Relaxed point defects in InSc3O10Ba6S4Cu4 (Amm2)

Each is one defect in a periodic cell, named by the atoms that it adds and removes. Nearby atoms may have rearranged, and its site needn't be the most stable one. Unless it was free, the lattice is the bulk crystal's, which may come from another functional.

Ba in place of one S atom (Ba25Cu16In4O40S15Sc12, charge +2, atomic moments summing to 0.9 μB), loosely relaxed in r2SCAN:
112
Lattice="0 -11.7375 0 -11.7375 0 0 -5.8687 2.9344 -13.6536" pbc="T T T"
Sc -14.668 -5.864 -11.716
Sc -8.803 -5.882 -11.718
Sc -14.671 -0.008 -11.704
Sc -8.799 0.009 -11.704
In -11.732 -8.805 -11.645
In -5.877 -8.802 -11.646
In -11.745 -2.939 -11.637
In -5.858 -2.936 -11.636
O -16.117 -7.309 -11.367
O -13.226 -7.312 -11.363
O -10.243 -7.322 -11.352
O -10.242 -4.427 -11.4
O -7.362 -4.427 -11.409
O -13.237 -1.45 -11.353
O -10.243 -1.447 -11.404
O -7.36 -1.447 -11.397
O -16.12 1.44 -11.367
O -13.226 1.438 -11.363
O -7.366 -7.322 -11.347
O -16.103 -4.425 -11.349
O -13.237 -4.426 -11.344
O -16.105 -1.446 -11.34
O -10.242 1.449 -11.345
O -7.363 1.451 -11.34
Ba -14.672 -8.802 -9.737
Ba -11.706 -5.845 -9.72
Ba -5.899 -5.841 -9.729
Ba -8.802 -2.941 -9.666
Ba -11.706 -0.031 -9.724
Ba -5.897 -0.029 -9.711
Ba -8.805 -8.803 -9.625
Ba -14.672 -2.94 -9.627
S -8.797 -5.836 -8.103
S -11.703 -2.935 -8.103
S -5.908 -2.939 -8.107
S -8.808 -0.038 -8.106
S -11.796 -8.8 -7.909
S -5.806 -8.8 -7.907
S -14.675 -5.921 -7.922
S -14.669 0.058 -7.91
Cu -12.709 -6.83 -6.981
Cu -4.905 -6.819 -6.993
Cu -12.694 0.962 -6.987
Cu -4.894 0.97 -6.96
Cu -7.455 -7.255 -6.798
Cu -10.147 -7.23 -6.779
Cu -10.217 -4.36 -6.781
Cu -7.376 -4.372 -6.779
Cu -13.125 -4.278 -6.791
Cu -4.485 -4.278 -6.804
Cu -13.128 -1.588 -6.799
Cu -4.491 -1.593 -6.795
Cu -10.235 -1.514 -6.78
Cu -7.395 -1.522 -6.779
Cu -10.146 1.377 -6.795
Cu -7.461 1.368 -6.785
Ba -2.93 -8.799 -6.251
S -8.803 -8.804 -5.537
S -8.802 -2.941 -5.492
S -2.937 -2.938 -5.531
S -11.633 -5.757 -5.401
S -5.963 -5.773 -5.386
S -11.634 -0.1 -5.39
S -5.986 -0.118 -5.403
Ba -11.682 -8.8 -3.982
Ba -5.919 -8.813 -3.982
Ba -8.8 -5.86 -3.956
Ba -2.925 -5.815 -3.963
Ba -11.725 -2.938 -3.956
Ba -5.876 -2.939 -3.957
Ba -2.938 -0.054 -3.983
Ba -8.8 -0.015 -3.954
O -10.268 -10.262 -2.283
O -7.332 -10.265 -2.285
O -4.407 -10.281 -2.319
O -1.457 -10.278 -2.325
O -10.267 -7.351 -2.294
O -7.33 -7.353 -2.298
O -4.407 -7.336 -2.311
O -1.452 -7.333 -2.3
O -10.262 -4.399 -2.258
O -7.334 -4.401 -2.251
O -4.388 -4.403 -2.277
O -1.47 -4.402 -2.275
O -4.388 -1.47 -2.293
O -1.475 -1.468 -2.296
O -10.263 -1.472 -2.242
O -7.338 -1.475 -2.249
Sc -2.932 -8.806 -2.064
Sc -8.798 -8.803 -2.012
Sc -11.73 -5.872 -2.012
Sc -5.863 -5.875 -2.014
Sc -8.799 -2.941 -1.995
Sc -2.93 -2.936 -2.004
Sc -11.74 0 -2.018
Sc -5.861 -0.005 -2.019
Ba -11.75 -8.801 -0.082
Ba -5.848 -8.802 -0.082
O -11.713 -5.875 -0.06
O -5.879 -5.889 -0.062
Ba -11.733 -2.939 -0.058
Ba -5.866 -2.946 -0.059
O -11.759 0.011 -0.065
Ba -8.804 -0.009 -0.067
O -5.856 0.001 -0.065
Ba -2.933 0.008 -0.059
O -8.798 -8.796 -0.031
O -2.933 -8.832 -0.04
Ba -8.797 -5.868 -0.038
Ba -2.931 -5.885 -0.033
O -8.801 -2.947 -0.014
O -2.929 -2.909 -0.024

Ba in place of one S atom (Ba25Cu16In4O40S15Sc12, charge +4), loosely relaxed in r2SCAN:
112
Lattice="0 -11.7375 0 -11.7375 0 0 -5.8687 2.9344 -13.6536" pbc="T T T"
O -14.667 -5.859 -13.635
Ba -8.801 -2.912 -13.597
O -8.802 0.031 -13.623
Ba -8.801 2.911 -13.619
Sc -14.669 -5.862 -11.67
Sc -8.801 -5.883 -11.703
Sc -14.67 -0.006 -11.705
In -11.729 -8.798 -11.647
In -5.876 -8.799 -11.646
In -11.744 -2.939 -11.63
In -5.861 -2.939 -11.629
Sc -8.804 0.012 -11.65
O -16.122 -7.309 -11.357
O -13.218 -7.308 -11.352
O -10.242 -4.433 -11.395
O -7.362 -4.434 -11.393
O -7.36 -1.45 -11.388
O -16.106 -1.448 -11.354
O -13.236 -1.45 -11.355
O -10.245 -1.449 -11.388
O -16.12 1.446 -11.386
O -13.223 1.446 -11.387
O -10.236 -7.321 -11.327
O -7.368 -7.323 -11.326
O -16.109 -4.424 -11.325
O -13.232 -4.425 -11.322
O -10.241 1.465 -11.319
O -7.364 1.463 -11.318
Ba -14.671 -8.807 -9.749
Ba -11.695 -5.842 -9.716
Ba -5.905 -5.844 -9.715
Ba -8.803 -2.947 -9.65
Ba -11.715 -0.026 -9.733
Ba -5.892 -0.028 -9.734
Ba -8.804 -8.795 -9.593
Ba -14.673 -2.931 -9.619
S -8.799 -5.825 -8.11
S -11.698 -2.934 -8.122
S -5.907 -2.938 -8.128
S -8.803 -0.049 -8.14
S -14.671 -5.996 -7.864
S -14.664 0.123 -7.854
S -11.874 -8.809 -7.845
S -5.725 -8.801 -7.846
Cu -12.688 -6.811 -6.998
Cu -4.913 -6.807 -6.981
Cu -12.674 0.933 -6.981
Cu -4.926 0.933 -7.004
Cu -7.47 -7.201 -6.775
Cu -10.248 -4.365 -6.792
Cu -7.359 -4.371 -6.781
Cu -13.069 -4.261 -6.766
Cu -4.536 -4.267 -6.78
Cu -13.08 -1.613 -6.78
Cu -4.558 -1.613 -6.753
Cu -10.237 -1.507 -6.778
Cu -7.364 -1.503 -6.801
Cu -10.127 1.308 -6.772
Cu -7.488 1.295 -6.751
Cu -10.13 -7.176 -6.744
Ba -2.932 -8.811 -6.104
S -8.802 -8.81 -5.6
S -2.939 -2.939 -5.589
S -8.798 -2.935 -5.516
S -11.641 -5.77 -5.373
S -5.968 -5.767 -5.366
S -11.626 -0.114 -5.367
S -5.973 -0.104 -5.378
Ba -11.578 -8.804 -3.969
Ba -6.022 -8.803 -3.971
Ba -2.931 -0.16 -3.968
Ba -8.801 -5.849 -3.92
Ba -2.932 -5.716 -3.947
Ba -11.716 -2.94 -3.922
Ba -5.887 -2.935 -3.92
Ba -8.799 -0.027 -3.92
O -4.378 -10.25 -2.503
O -1.484 -10.251 -2.505
O -4.379 -7.362 -2.478
O -1.483 -7.363 -2.478
O -10.264 -10.259 -2.254
O -7.335 -10.258 -2.256
O -10.265 -7.353 -2.261
O -7.335 -7.353 -2.263
O -4.385 -1.472 -2.26
O -1.478 -1.474 -2.26
O -10.276 -4.41 -2.232
O -7.326 -4.409 -2.232
O -4.388 -4.398 -2.241
O -1.477 -4.399 -2.24
O -10.275 -1.463 -2.223
O -7.327 -1.462 -2.223
Sc -2.93 -8.811 -2.017
Sc -11.751 -5.889 -2.01
Sc -5.85 -5.888 -2.011
Sc -8.801 -2.941 -1.977
Sc -11.757 0.015 -2.019
Sc -5.843 0.016 -2.019
Sc -8.8 -8.802 -1.948
Sc -2.933 -2.934 -1.935
O -5.797 -11.674 -0.069
O -0.07 -11.675 -0.069
O -5.835 -5.932 -0.061
O -0.031 -5.93 -0.06
Ba -8.801 -0.011 -0.06
Ba -11.718 -8.799 -0.004
Ba -5.881 -8.797 -0.005
O -2.932 -8.839 -0.044
Ba -8.8 -5.861 -0.023
Ba -11.731 -2.944 -0.048
O -8.801 -2.947 -0.009
Ba -5.872 -2.944 -0.048

Ba in place of one S atom (Ba25Cu16In4O40S15Sc12, charge -2), loosely relaxed in r2SCAN:
112
Lattice="0 -11.7375 0 -11.7375 0 0 -5.8687 2.9344 -13.6536" pbc="T T T"
O -5.868 -8.807 -13.592
Ba -5.868 -5.971 -13.552
Ba -5.87 0.097 -13.55
Ba -14.77 -8.806 -13.547
Ba -8.702 -8.804 -13.547
Sc -14.647 -5.845 -11.704
Sc -8.827 -5.844 -11.704
Sc -14.648 -0.026 -11.697
Sc -8.827 -0.024 -11.699
In -11.739 -8.803 -11.633
In -11.738 -2.935 -11.634
In -5.868 -2.936 -11.629
O -16.057 -7.254 -11.529
O -7.418 -7.255 -11.531
O -16.058 1.385 -11.534
O -7.418 1.385 -11.532
O -13.219 -7.311 -11.386
O -10.259 -7.309 -11.398
O -16.113 -4.416 -11.389
O -13.212 -4.413 -11.376
O -10.263 -4.412 -11.382
O -7.363 -4.413 -11.4
O -16.118 -1.452 -11.385
O -13.216 -1.462 -11.386
O -10.262 -1.46 -11.378
O -7.358 -1.452 -11.383
O -13.219 1.442 -11.4
O -10.259 1.442 -11.395
In -5.869 -8.804 -11.15
Ba -14.652 -8.803 -9.651
Ba -8.823 -8.792 -9.652
Ba -11.736 -5.861 -9.652
Ba -14.665 -2.939 -9.656
Ba -8.811 -2.934 -9.658
Ba -11.735 -0.006 -9.664
Ba -5.877 -5.851 -9.643
Ba -5.864 -0.018 -9.646
S -9.003 -5.667 -8.181
S -11.737 -2.915 -8.204
S -14.5 -0.176 -8.213
S -8.963 -0.167 -8.183
S -11.733 -8.809 -8.103
S -14.477 -5.689 -8.149
S -5.869 -2.932 -8.082
Ba -5.869 -8.841 -7.475
Cu -7.777 -6.945 -6.865
Cu -13.086 -4.271 -6.853
Cu -10.364 -1.559 -6.851
Cu -13.137 -7.346 -6.774
Cu -10.348 -7.323 -6.773
Cu -3.997 -6.92 -6.838
Cu -10.383 -4.286 -6.804
Cu -7.379 -4.349 -6.785
Cu -4.377 -4.336 -6.785
Cu -13.116 -1.543 -6.805
Cu -7.377 -1.529 -6.779
Cu -4.364 -1.52 -6.773
Cu -7.788 1.039 -6.77
Cu -3.934 1.048 -6.79
Cu -13.126 1.438 -6.778
Cu -10.352 1.429 -6.776
S -8.836 -8.826 -5.596
S -2.9 -8.822 -5.588
S -5.871 -5.849 -5.615
S -5.868 -0.024 -5.602
S -11.739 -5.84 -5.533
S -8.843 -2.927 -5.527
S -2.896 -2.926 -5.53
S -11.737 -0.04 -5.531
Ba -11.735 -8.823 -3.962
Ba -5.865 -8.805 -3.991
Ba -8.805 -5.867 -4.009
Ba -2.923 -5.866 -4.007
Ba -5.87 -2.935 -4.026
Ba -11.732 -2.921 -3.939
Ba -8.829 -0.016 -3.937
Ba -2.91 -0.007 -3.938
O -7.324 -10.257 -2.336
O -4.41 -10.255 -2.329
O -10.253 -7.333 -2.308
O -7.328 -7.343 -2.338
O -4.401 -7.341 -2.341
O -1.474 -7.33 -2.303
O -10.25 -4.414 -2.315
O -7.331 -4.405 -2.312
O -4.399 -4.402 -2.316
O -1.476 -4.411 -2.311
O -7.328 -1.486 -2.302
O -4.406 -1.485 -2.304
O -10.27 -10.275 -2.225
O -1.464 -10.274 -2.225
O -10.269 -1.474 -2.227
O -1.467 -1.47 -2.233
Sc -8.802 -8.807 -2.008
Sc -2.927 -8.804 -2.011
Sc -11.731 -5.873 -2.003
Sc -5.863 -5.868 -2.036
Sc -8.797 -2.942 -2.001
Sc -2.934 -2.94 -2
Sc -5.866 -0.007 -2.008
Sc -11.737 -0.003 -1.883
O -11.73 -5.866 -0.06
O -5.864 -5.881 -0.082
O -5.87 0.007 -0.065
Ba -5.866 -8.818 -0.035
O -8.732 -8.742 -0.04
O -3 -8.743 -0.042
Ba -8.813 -5.87 -0.04
Ba -2.917 -5.87 -0.042
O -8.747 -3.002 -0.034
O -2.995 -3.001 -0.033
Ba -5.868 -2.924 -0.045

Ba in place of one S atom (Ba25Cu16In4O40S15Sc12, charge -4), loosely relaxed in r2SCAN:
112
Lattice="0 -11.7375 0 -11.7375 0 0 -5.8687 2.9344 -13.6536" pbc="T T T"
Ba -14.796 -8.813 -13.551
Ba -8.677 -8.806 -13.551
O -5.867 -8.788 -13.609
O -5.864 -2.957 -13.639
Ba -14.758 -2.934 -13.619
Ba -8.712 -2.934 -13.618
Ba -5.869 -5.899 -13.479
Ba -5.866 0.027 -13.493
Sc -14.612 -5.896 -11.732
Sc -8.863 -5.89 -11.729
O -16.008 -4.488 -11.668
O -7.462 -4.486 -11.667
O -16.009 -1.385 -11.685
O -7.463 -1.385 -11.69
Sc -14.603 0.016 -11.745
Sc -8.867 0.019 -11.746
In -11.738 -8.812 -11.644
In -11.736 -2.934 -11.643
O -16.042 -7.272 -11.489
O -7.433 -7.27 -11.491
O -16.039 1.398 -11.511
O -7.433 1.399 -11.513
O -13.195 -4.427 -11.374
O -10.28 -4.424 -11.38
O -13.196 -1.452 -11.374
O -10.275 -1.45 -11.368
O -13.195 -7.337 -11.33
O -10.283 -7.335 -11.346
In -5.867 -2.934 -11.35
O -13.199 1.462 -11.321
O -10.276 1.462 -11.32
In -5.869 -8.808 -11.098
Ba -14.76 -2.936 -9.78
Ba -8.711 -2.931 -9.78
Ba -5.872 -5.717 -9.686
Ba -5.866 -0.15 -9.696
Ba -14.67 -8.814 -9.632
Ba -8.81 -8.804 -9.638
Ba -11.736 -5.865 -9.649
Ba -11.732 -0.01 -9.647
S -14.514 -5.697 -8.157
S -8.972 -5.685 -8.199
S -11.732 -2.932 -8.217
S -14.504 -0.192 -8.194
S -8.949 -0.172 -8.172
S -11.74 -8.801 -8.09
Ba -5.866 -8.797 -7.523
S -5.878 -2.942 -7.532
Cu -13.095 -4.265 -6.864
Cu -10.362 -1.599 -6.86
Cu -7.68 -6.827 -6.809
Cu -4.138 -6.757 -6.787
Cu -10.371 -4.288 -6.812
Cu -7.646 -4.303 -6.81
Cu -4.089 -4.245 -6.809
Cu -13.111 -1.584 -6.81
Cu -7.643 -1.591 -6.808
Cu -4.116 -1.57 -6.82
Cu -7.638 0.933 -6.788
Cu -4.071 0.954 -6.816
Cu -13.165 -10.274 -6.749
Cu -10.319 -10.259 -6.738
Cu -13.18 -7.333 -6.744
Cu -10.324 -7.341 -6.738
S -8.807 -8.801 -5.649
S -2.923 -8.805 -5.639
S -11.739 -5.848 -5.551
S -11.731 -0.025 -5.565
S -5.903 -5.957 -5.499
S -5.852 0.081 -5.521
S -8.946 -2.942 -5.378
S -2.784 -2.929 -5.378
Ba -5.867 -2.937 -4.131
Ba -5.868 -8.808 -3.998
Ba -2.911 -5.879 -3.954
Ba -8.826 0.006 -3.958
Ba -2.907 0.01 -3.958
Ba -11.736 -8.807 -3.947
Ba -8.821 -5.885 -3.95
Ba -11.735 -2.933 -3.884
O -7.325 -10.267 -2.357
O -4.412 -4.392 -2.352
O -7.315 -1.482 -2.386
O -4.418 -1.48 -2.386
O -10.266 -10.275 -2.272
O -4.407 -10.265 -2.349
O -1.464 -10.273 -2.27
O -7.328 -7.355 -2.321
O -4.401 -7.353 -2.328
O -10.258 -7.346 -2.261
O -1.473 -7.343 -2.264
O -7.318 -4.393 -2.346
O -10.252 -4.415 -2.231
O -1.479 -4.413 -2.231
O -10.259 -1.455 -2.237
O -1.474 -1.453 -2.239
Sc -8.792 -8.821 -2.007
Sc -2.937 -8.82 -2.008
Sc -5.864 -5.865 -2.044
Sc -8.777 -2.925 -2.029
Sc -2.955 -2.922 -2.032
Sc -5.865 -0.014 -2.049
Sc -11.735 -5.88 -1.903
Sc -11.735 0.005 -1.887
O -8.644 -8.879 -0.065
O -3.083 -8.872 -0.065
Ba -5.863 -8.806 -0.068
O -5.863 -5.866 -0.088
O -8.622 -2.869 -0.079
Ba -5.867 -2.942 -0.115
O -3.113 -2.868 -0.08
O -5.871 -0.02 -0.088

Ba in place of one S atom (Ba25Cu16In4O40S15Sc12, charge +3, atomic moments summing to 0.5 μB), relaxed in r2SCAN:
112
Lattice="0 -11.7375 0 -11.7375 0 0 -5.8687 2.9344 -13.6536" pbc="T T T"
Ba -8.792 -2.91 -13.627
O -8.797 0.026 -13.646
Ba -8.811 2.901 -13.64
In -5.878 -8.796 -11.653
Sc -14.668 -5.868 -11.692
Sc -8.802 -5.885 -11.71
Sc -14.669 -0.003 -11.715
Sc -8.799 0.009 -11.67
In -11.736 -8.805 -11.646
In -11.739 -2.946 -11.644
In -5.856 -2.936 -11.636
O -16.12 -7.31 -11.357
O -13.226 -7.316 -11.351
O -10.237 -4.435 -11.395
O -7.361 -4.431 -11.415
O -13.231 -1.453 -11.385
O -10.241 -1.454 -11.411
O -7.358 -1.45 -11.4
O -16.103 -1.444 -11.353
O -16.119 1.45 -11.389
O -13.228 1.443 -11.363
O -10.242 -7.323 -11.346
O -7.369 -7.321 -11.332
O -16.106 -4.427 -11.347
O -13.229 -4.432 -11.344
O -10.243 1.455 -11.339
O -7.363 1.46 -11.338
Ba -14.677 -8.804 -9.705
Ba -11.705 -5.845 -9.705
Ba -5.901 -5.84 -9.715
Ba -8.799 -2.944 -9.661
Ba -11.712 -0.037 -9.727
Ba -5.893 -0.027 -9.716
Ba -8.805 -8.8 -9.609
Ba -14.666 -2.936 -9.636
S -8.799 -5.831 -8.118
S -11.701 -2.932 -8.119
S -5.904 -2.937 -8.121
S -8.807 -0.045 -8.133
S -11.839 -8.8 -7.864
S -5.769 -8.801 -7.865
S -14.674 -5.96 -7.881
S -14.671 0.094 -7.877
Cu -4.88 -6.846 -6.962
Cu -12.718 0.982 -6.967
Cu -12.744 -6.855 -6.936
Cu -4.878 0.991 -6.944
Cu -10.151 -7.206 -6.784
Cu -7.454 -7.218 -6.801
Cu -7.377 -4.363 -6.78
Cu -13.095 -4.274 -6.791
Cu -10.205 -4.347 -6.789
Cu -4.498 -4.28 -6.813
Cu -13.111 -1.585 -6.813
Cu -4.513 -1.59 -6.795
Cu -10.231 -1.516 -6.781
Cu -7.401 -1.527 -6.786
Cu -10.151 1.335 -6.801
Cu -7.461 1.327 -6.787
Ba -2.934 -8.808 -5.983
S -8.802 -8.808 -5.589
S -2.935 -2.937 -5.573
S -8.8 -2.938 -5.489
S -5.973 -5.761 -5.394
S -11.614 -5.74 -5.41
S -11.629 -0.111 -5.398
S -5.996 -0.133 -5.414
Ba -11.593 -8.79 -4.007
Ba -6.009 -8.819 -4.004
Ba -8.795 -5.849 -3.953
Ba -2.92 -5.726 -3.984
Ba -11.717 -2.933 -3.952
Ba -5.884 -2.945 -3.954
Ba -2.947 -0.146 -4.002
Ba -8.807 -0.023 -3.949
O -4.384 -10.258 -2.475
O -1.492 -10.244 -2.526
O -4.372 -7.37 -2.506
O -1.477 -7.358 -2.457
O -10.272 -10.254 -2.277
O -7.338 -10.266 -2.274
O -7.329 -7.357 -2.284
O -10.26 -7.347 -2.278
O -4.384 -4.404 -2.26
O -1.469 -4.394 -2.261
O -4.392 -1.477 -2.274
O -1.481 -1.465 -2.278
O -10.269 -4.406 -2.245
O -7.323 -4.413 -2.229
O -10.278 -1.459 -2.226
O -7.33 -1.468 -2.243
Sc -8.799 -8.805 -1.981
Sc -2.93 -8.811 -2.027
Sc -11.745 -5.883 -2.024
Sc -5.843 -5.896 -2.034
Sc -8.8 -2.939 -1.997
Sc -2.931 -2.934 -1.964
Sc -11.762 0.023 -2.039
Sc -5.852 0.008 -2.03
O -5.821 -11.692 -0.074
O -0.077 -11.66 -0.082
O -2.933 -8.84 -0.054
O -5.819 -5.95 -0.079
O -11.753 -5.914 -0.071
Ba -11.728 -2.935 -0.063
Ba -5.871 -2.948 -0.062
Ba -8.809 -0.014 -0.076
Ba -11.711 -8.79 -0.025
O -8.798 -8.803 -0.008
Ba -5.886 -8.809 -0.025
Ba -8.795 -5.861 -0.04
O -8.801 -2.938 -0.023

Ba in place of one S atom (Ba25Cu16In4O40S15Sc12, charge +1, atomic moments summing to 0.4 μB), relaxed in r2SCAN:
112
Lattice="0 -11.7375 0 -11.7375 0 0 -5.8687 2.9344 -13.6536" pbc="T T T"
Sc -14.667 -5.867 -11.712
Sc -8.802 -5.884 -11.713
Sc -14.67 -0.006 -11.695
Sc -8.799 0.009 -11.706
In -11.733 -8.804 -11.639
In -5.875 -8.802 -11.64
In -11.742 -2.941 -11.635
In -5.859 -2.939 -11.632
O -16.112 -7.314 -11.356
O -13.23 -7.317 -11.351
O -10.242 -4.43 -11.398
O -7.359 -4.431 -11.406
O -13.233 -1.449 -11.352
O -10.245 -1.443 -11.407
O -7.357 -1.445 -11.401
O -16.117 1.443 -11.355
O -10.244 -7.322 -11.348
O -7.363 -7.323 -11.345
O -16.102 -4.427 -11.349
O -13.236 -4.428 -11.347
O -16.106 -1.446 -11.34
O -13.228 1.442 -11.346
O -10.245 1.446 -11.349
O -7.36 1.448 -11.345
Ba -14.674 -8.8 -9.705
Ba -11.715 -5.85 -9.7
Ba -5.892 -5.849 -9.709
Ba -8.802 -2.938 -9.677
Ba -11.709 -0.027 -9.7
Ba -5.894 -0.023 -9.693
Ba -8.804 -8.805 -9.621
Ba -14.67 -2.943 -9.619
S -8.802 -5.83 -8.112
S -11.693 -2.931 -8.111
S -5.917 -2.941 -8.111
S -8.803 -0.041 -8.115
S -11.771 -8.799 -7.902
S -5.842 -8.803 -7.902
S -14.675 -5.893 -7.911
S -14.675 0.026 -7.906
Cu -12.751 -6.865 -6.913
Cu -4.883 -6.851 -6.944
Cu -12.74 0.995 -6.932
Cu -4.864 1.002 -6.905
Cu -7.452 -7.25 -6.813
Cu -10.164 -7.24 -6.819
Cu -7.409 -4.356 -6.792
Cu -13.122 -4.289 -6.818
Cu -10.197 -4.333 -6.786
Cu -4.488 -4.285 -6.82
Cu -13.123 -1.584 -6.815
Cu -4.488 -1.583 -6.819
Cu -10.201 -1.528 -6.792
Cu -7.407 -1.533 -6.782
Cu -10.159 1.377 -6.823
Cu -7.451 1.375 -6.809
Ba -2.94 -8.793 -6.225
S -8.807 -8.805 -5.536
S -8.799 -2.938 -5.468
S -2.935 -2.939 -5.53
S -11.602 -5.73 -5.421
S -5.991 -5.744 -5.401
S -11.609 -0.126 -5.409
S -6.008 -0.143 -5.418
Ba -11.705 -8.8 -4.024
Ba -5.895 -8.811 -4.025
Ba -8.8 -5.866 -3.963
Ba -2.925 -5.843 -4.009
Ba -11.727 -2.935 -3.964
Ba -5.871 -2.938 -3.963
Ba -8.802 -0.008 -3.963
Ba -2.937 -0.032 -4.021
O -10.268 -10.262 -2.282
O -7.329 -10.264 -2.285
O -4.408 -10.282 -2.31
O -1.456 -10.279 -2.315
O -10.268 -7.352 -2.291
O -7.327 -7.354 -2.294
O -4.407 -7.335 -2.301
O -1.452 -7.333 -2.292
O -10.261 -4.398 -2.252
O -4.386 -4.406 -2.276
O -1.47 -4.405 -2.276
O -4.387 -1.467 -2.289
O -1.474 -1.466 -2.292
O -7.335 -4.4 -2.242
O -10.262 -1.472 -2.235
O -7.338 -1.474 -2.245
Sc -2.932 -8.807 -2.067
Sc -8.797 -8.805 -2.02
Sc -11.73 -5.874 -2.015
Sc -5.862 -5.876 -2.019
Sc -8.799 -2.94 -1.992
Sc -2.928 -2.935 -2.016
Sc -11.739 0.001 -2.021
Sc -5.861 -0.003 -2.019
Ba -11.751 -8.8 -0.095
Ba -5.847 -8.803 -0.092
O -11.712 -5.876 -0.059
O -5.877 -5.889 -0.061
Ba -2.929 -5.885 -0.052
Ba -11.734 -2.941 -0.053
Ba -5.863 -2.946 -0.055
O -11.753 0.011 -0.061
Ba -8.803 -0.008 -0.062
O -5.862 0.001 -0.06
Ba -2.933 0.009 -0.075
O -8.797 -8.802 -0.031
O -2.932 -8.833 -0.036
Ba -8.796 -5.868 -0.036
O -8.8 -2.941 -0.007
O -2.929 -2.91 -0.029

Ba in place of one S atom (Ba25Cu16In4O40S15Sc12, charge -1, atomic moments summing to 0.4 μB), loosely relaxed in r2SCAN:
112
Lattice="0 -11.7375 0 -11.7375 0 0 -5.8687 2.9344 -13.6536" pbc="T T T"
O -5.867 -8.799 -13.599
Ba -14.769 -8.809 -13.531
Ba -8.706 -8.806 -13.53
Ba -5.869 -5.964 -13.537
Ba -5.868 0.092 -13.546
Sc -14.65 -5.846 -11.692
Sc -8.824 -5.848 -11.687
Sc -14.65 -0.023 -11.693
Sc -8.829 -0.024 -11.695
In -11.74 -8.805 -11.624
In -11.739 -2.934 -11.631
In -5.87 -2.937 -11.626
O -16.056 -7.253 -11.506
O -7.418 -7.257 -11.508
O -16.059 1.385 -11.516
O -7.42 1.383 -11.514
O -13.22 -7.313 -11.376
O -10.259 -7.314 -11.383
O -16.115 -4.416 -11.376
O -13.214 -4.412 -11.383
O -10.262 -4.413 -11.39
O -7.36 -4.416 -11.381
O -16.119 -1.454 -11.385
O -13.218 -1.46 -11.389
O -10.262 -1.459 -11.382
O -7.36 -1.455 -11.383
O -13.221 1.444 -11.382
O -10.258 1.443 -11.381
In -5.87 -8.805 -11.139
Ba -14.656 -8.795 -9.652
Ba -11.737 -5.857 -9.66
Ba -14.664 -2.935 -9.662
Ba -8.812 -2.933 -9.664
Ba -11.739 -0.011 -9.667
Ba -5.876 -0.024 -9.657
Ba -8.823 -8.805 -9.65
Ba -5.865 -5.848 -9.641
S -14.507 -5.709 -8.193
S -8.951 -5.707 -8.226
S -11.739 -2.917 -8.182
S -14.541 -0.14 -8.236
S -8.943 -0.145 -8.217
S -11.738 -8.812 -8.127
S -5.868 -2.93 -8.097
Ba -5.858 -8.833 -7.513
Cu -10.349 -1.539 -6.856
Cu -13.117 -7.329 -6.792
Cu -10.383 -7.323 -6.787
Cu -7.795 -6.903 -6.783
Cu -3.963 -6.902 -6.791
Cu -13.102 -4.291 -6.848
Cu -10.359 -4.316 -6.819
Cu -7.391 -4.309 -6.794
Cu -4.355 -4.309 -6.789
Cu -4.355 -1.557 -6.774
Cu -13.133 -1.519 -6.804
Cu -7.388 -1.547 -6.78
Cu -7.788 1.025 -6.755
Cu -13.103 1.423 -6.788
Cu -10.366 1.423 -6.791
Cu -3.922 1.002 -6.71
S -8.797 -8.809 -5.681
S -2.935 -8.818 -5.667
S -5.871 -5.891 -5.693
S -5.867 0.01 -5.667
S -11.737 -5.843 -5.546
S -8.846 -2.929 -5.535
S -2.888 -2.927 -5.531
S -11.734 -0.035 -5.539
Ba -11.735 -8.822 -3.97
Ba -5.867 -8.804 -3.969
Ba -8.813 -5.86 -3.986
Ba -2.917 -5.858 -3.989
Ba -5.869 -2.938 -4.025
Ba -11.735 -2.923 -3.944
Ba -8.834 -0.015 -3.93
Ba -2.901 -0.016 -3.918
O -7.328 -10.26 -2.331
O -4.406 -10.259 -2.326
O -10.255 -7.338 -2.321
O -7.331 -7.339 -2.333
O -4.398 -7.339 -2.333
O -1.475 -7.338 -2.323
O -10.255 -4.411 -2.3
O -7.328 -4.404 -2.32
O -4.404 -4.405 -2.33
O -1.475 -4.411 -2.301
O -7.325 -1.483 -2.322
O -4.41 -1.485 -2.316
O -10.269 -10.268 -2.245
O -1.464 -10.268 -2.239
O -10.269 -1.473 -2.226
O -1.466 -1.473 -2.223
Sc -8.802 -8.804 -1.995
Sc -2.929 -8.804 -1.994
Sc -11.734 -5.877 -1.999
Sc -5.864 -5.869 -2.021
Sc -8.796 -2.939 -1.998
Sc -2.938 -2.942 -1.997
Sc -5.867 -0.006 -1.999
Sc -11.735 0.001 -1.886
O -11.735 -5.885 -0.058
O -5.865 -5.876 -0.075
O -5.872 0.003 -0.059
Ba -5.864 -8.815 -0.014
O -8.74 -8.745 -0.031
O -2.992 -8.747 -0.03
Ba -8.816 -5.865 -0.024
Ba -2.919 -5.87 -0.024
O -8.738 -2.993 -0.032
O -3.003 -2.999 -0.032
Ba -5.87 -2.925 -0.038
